Relaxed structures: Pm-3m YAg(111) on Fm-3m Cu(111)

1 cell of YAg(111) on 4 of Cu(111), with [01-1] along [10-1]; the film is strained by −1.1% and −1.1% in the plane and +1.1% along its normal. The learned potential PET-MAD placed the film on the substrate, for up to three pairs of terminations. DFT then relaxed up to 6 Å on each side of the interface, with the rest of the substrate held and the rest of the film rigid, and the same atoms of each slab alone.

The interface (6 Ag, 24 Cu and 6 Y atoms), relaxed in r2SCAN+rVV10:
36
Lattice="5.0479 0 0 -2.5239 4.3716 0 0 0 38.4" pbc="T T F"
Cu 1.262 0.724 7.529
Cu 3.787 0.724 7.529
Cu 0.001 2.909 7.529
Cu 2.525 2.909 7.529
Cu 0 1.452 9.556
Cu 2.524 1.452 9.556
Cu -1.262 3.638 9.556
Cu 1.262 3.638 9.556
Cu 0.005 0.002 11.589
Cu 2.529 0.002 11.589
Cu -1.257 2.188 11.589
Cu 1.267 2.188 11.589
Cu 3.796 0.733 13.632
Cu 0.007 2.914 13.632
Cu 2.538 2.913 13.633
Cu 1.272 0.73 13.652
Cu 0.003 1.464 15.706
Cu 2.562 1.463 15.7
Cu -1.24 3.62 15.7
Cu 1.285 3.638 15.652
Cu 1.292 2.199 17.685
Cu -2.51 4.355 17.685
Cu 0.049 4.354 17.671
Cu -1.23 2.178 18.055
Ag 1.313 0.713 19.794
Y 1.316 3.627 20.298
Ag -1.225 2.181 21.388
Y 1.31 0.718 22.668
Ag 1.307 3.635 23.66
Y -1.232 2.186 24.67
Ag 1.292 0.729 25.724
Y 1.293 3.645 26.785
Ag -1.237 2.184 27.916
Y 1.289 0.723 28.897
Ag 1.285 3.636 29.841
Y -1.24 2.178 30.915

The strained slab of Pm-3m YAg(111) alone (6 Ag and 6 Y atoms), relaxed in r2SCAN+rVV10:
12
Lattice="5.0479 0 0 -2.5239 4.3716 0 0 0 25.6" pbc="T T F"
Ag 1.288 0.74 7.27
Y 1.293 3.651 7.889
Ag -1.23 2.193 8.944
Y 1.294 0.735 10.095
Ag 1.294 3.65 11.031
Y -1.231 2.193 12.141
Ag 1.293 0.736 13.195
Y 1.293 3.652 14.256
Ag -1.236 2.19 15.387
Y 1.29 0.73 16.368
Ag 1.286 3.642 17.311
Y -1.239 2.184 18.386

The interface (6 Ag, 24 Cu and 6 Y atoms), relaxed in r2SCAN+rVV10:
36
Lattice="5.0479 0 0 -2.5239 4.3716 0 0 0 38.4" pbc="T T F"
Cu 1.262 0.724 7.596
Cu 3.787 0.724 7.596
Cu 0.001 2.909 7.596
Cu 2.525 2.909 7.596
Cu 0 1.452 9.624
Cu 2.524 1.452 9.624
Cu -1.262 3.638 9.624
Cu 1.262 3.638 9.624
Cu 0.005 0.002 11.656
Cu 2.529 0.002 11.656
Cu -1.257 2.188 11.656
Cu 1.267 2.188 11.656
Cu 1.269 0.72 13.722
Cu 3.796 0.73 13.655
Cu -0.004 2.924 13.726
Cu 2.542 2.923 13.721
Cu -0.028 1.429 15.715
Cu 2.595 1.426 15.703
Cu 1.281 3.697 15.711
Cu -1.244 3.642 15.939
Cu 1.3 2.18 17.443
Cu 2.577 0.001 18.041
Cu -1.222 2.166 18.047
Cu 0.029 0.001 18.09
Y 1.307 2.183 19.893
Ag -1.218 3.641 20.535
Y 3.85 0.717 21.774
Ag 1.327 2.175 22.946
Y -1.189 3.627 23.797
Ag 3.851 0.717 24.896
Y 1.327 2.175 25.95
Ag -1.2 3.634 27.05
Y 3.849 0.718 28.014
Ag 1.324 2.174 29.08
Y -1.197 3.633 30.156
Ag 3.852 0.723 30.877

The strained slab of Pm-3m YAg(111) alone (6 Ag and 6 Y atoms), relaxed in r2SCAN+rVV10:
12
Lattice="5.0479 0 0 -2.5239 4.3716 0 0 0 25.6" pbc="T T F"
Y 1.305 2.193 7.219
Ag -1.216 3.649 8.248
Y 3.819 0.742 9.273
Ag 1.298 2.196 10.261
Y -1.222 3.651 11.367
Ag 3.836 0.73 12.404
Y 1.312 2.187 13.457
Ag -1.216 3.646 14.557
Y 3.833 0.731 15.522
Ag 1.309 2.187 16.587
Y -1.213 3.646 17.663
Ag 3.836 0.736 18.384
